Relaxed point defects in BeMgSi2P4 (I-4)

Each is one defect in a periodic cell, named by the atoms that it adds and removes. Nearby atoms may have rearranged, and its site needn't be the most stable one. Unless it was free, the lattice is the bulk crystal's, which may come from another functional.

One Si vacancy (Be8Mg8P32Si15), relaxed in r2SCAN:
63
Lattice="-10.7354 0 0 0 -10.7354 0 16.103 16.103 10.4187" pbc="T T T"
Si -8.075 -8.085 0.016
Be -0.005 -5.397 0.023
Be -5.626 -5.732 0.283
P -3.864 -1.336 1.104
P -6.745 1.179 1.146
P -3.9 -6.563 1.171
P 1.434 -6.605 1.233
P -6.764 -4.162 1.245
P 1.504 -1.249 1.152
P -1.417 1.222 1.205
P -1.318 -4.132 1.26
Si -2.649 -5.312 2.597
Mg 0.068 -2.654 2.613
Mg -5.323 -2.646 2.588
Si -2.701 -0.048 2.563
Si 2.722 -0.014 2.588
Mg -5.369 2.68 2.571
Mg -0.007 2.676 2.612
Si 2.676 -5.366 2.661
P -3.908 -4.085 4.006
P -1.443 -1.268 3.997
P 3.92 -1.272 4.013
P -3.948 1.236 3.978
P 1.474 1.251 3.982
P -1.466 4.121 3.982
P 3.927 4.095 4.024
P 1.475 -4.072 4.075
Be -2.731 2.716 5.136
Be 8.049 -2.667 5.212
Si 0.002 0.005 5.206
Be 2.69 2.667 5.223
Si -0.031 5.391 5.206
Si 5.375 5.392 5.225
Si 5.316 0.018 5.25
Be 2.689 8.135 5.303
P 9.416 1.511 6.301
P 1.213 3.889 6.397
P 6.655 3.928 6.405
P 4.088 6.833 6.445
P 9.477 6.856 6.436
P 6.613 9.297 6.415
P 4.033 1.449 6.517
P 1.318 9.474 6.587
P 10.832 2.477 7.672
Si 5.386 2.711 7.809
Mg 2.704 5.297 7.831
Si 5.323 8.112 7.827
Si 10.78 8.074 7.813
Mg 8.067 10.759 7.772
Mg 8.101 5.341 7.857
Mg 2.342 11.278 8.247
P 9.638 3.781 9.106
P 4.223 3.965 9.243
P 6.573 6.814 9.201
P 11.988 6.779 9.194
P 9.462 9.277 9.194
P 4.041 9.421 9.167
P 6.598 12.126 9.196
Si 13.499 13.247 10.255
Be 5.411 5.371 10.409
Si 13.448 8.042 10.383
Si 8.101 13.351 10.357
Be 10.825 16.003 10.362
